Relaxed structures: Nb6RuAu

In Nb6RuAu, one Au atom in 4 was replaced by Li or Ag. All runs used one cell of 32 atoms, in which the atoms and the lattice relaxed.

Li substituting for Au in Nb6RuAu (Pm-3), 1 in 4, relaxed in r2SCAN:
{"group": "Im-3", "cell": {"a": 10.339}, "sites": [["Au", "6b", 0, 0, 0.5], ["Li", "2a", 0, 0, 0], ["Nb", "24g", 0, 0.2475, 0.1276], ["Nb", "24g", 0, 0.2508, 0.3726], ["Ru", "8c", 0.25, 0.25, 0.25]]}

Li substituting for Au in Nb6RuAu (Pm-3), 1 in 4, relaxed in PBEsol:
{"group": "Im-3", "cell": {"a": 10.259}, "sites": [["Au", "6b", 0, 0, 0.5], ["Li", "2a", 0, 0, 0], ["Nb", "24g", 0, 0.2475, 0.1275], ["Nb", "24g", 0, 0.2508, 0.3724], ["Ru", "8c", 0.25, 0.25, 0.25]]}

Li substituting for Au in Nb6RuAu (Pm-3), 1 in 4, relaxed in r2SCAN+SOC:
{"group": "Im-3", "cell": {"a": 10.336}, "sites": [["Au", "6b", 0, 0, 0.5], ["Li", "2a", 0, 0, 0], ["Nb", "24g", 0, 0.2477, 0.1276], ["Nb", "24g", 0, 0.2508, 0.3727], ["Ru", "8c", 0.25, 0.25, 0.25]]}

Li substituting for Au in Nb6RuAu (Pm-3), 1 in 4, relaxed in HSE06:
{"group": "Im-3", "cell": {"a": 10.292}, "sites": [["Au", "6b", 0, 0, 0.5], ["Li", "2a", 0, 0, 0], ["Nb", "24g", 0, 0.2471, 0.1277], ["Nb", "24g", 0, 0.2507, 0.3727], ["Ru", "8c", 0.25, 0.25, 0.25]]}

Ag substituting for Au in Nb6RuAu (Pm-3), 1 in 4, relaxed in r2SCAN:
{"group": "Im-3", "cell": {"a": 10.358}, "sites": [["Ag", "2a", 0, 0, 0], ["Au", "6b", 0, 0, 0.5], ["Nb", "24g", 0, 0.2501, 0.1279], ["Nb", "24g", 0, 0.2502, 0.3724], ["Ru", "8c", 0.25, 0.25, 0.25]]}

Ag substituting for Au in Nb6RuAu (Pm-3), 1 in 4, relaxed in PBEsol:
{"group": "Im-3", "cell": {"a": 10.279}, "sites": [["Ag", "2a", 0, 0, 0], ["Au", "6b", 0, 0, 0.5], ["Nb", "24g", 0, 0.2501, 0.1279], ["Nb", "24g", 0, 0.2501, 0.3723], ["Ru", "8c", 0.25, 0.25, 0.25]]}

Ag substituting for Au in Nb6RuAu (Pm-3), 1 in 4, relaxed in r2SCAN+SOC:
{"group": "Im-3", "cell": {"a": 10.355}, "sites": [["Ag", "2a", 0, 0, 0], ["Au", "6b", 0, 0, 0.5], ["Nb", "24g", 0, 0.2502, 0.3726], ["Nb", "24g", 0, 0.2503, 0.1278], ["Ru", "8c", 0.25, 0.25, 0.25]]}

Ag substituting for Au in Nb6RuAu (Pm-3), 1 in 4, relaxed in HSE06:
{"group": "Im-3", "cell": {"a": 10.314}, "sites": [["Ag", "2a", 0, 0, 0], ["Au", "6b", 0, 0, 0.5], ["Nb", "24g", 0, 0.2502, 0.1278], ["Nb", "24g", 0, 0.2502, 0.3726], ["Ru", "8c", 0.25, 0.25, 0.25]]}
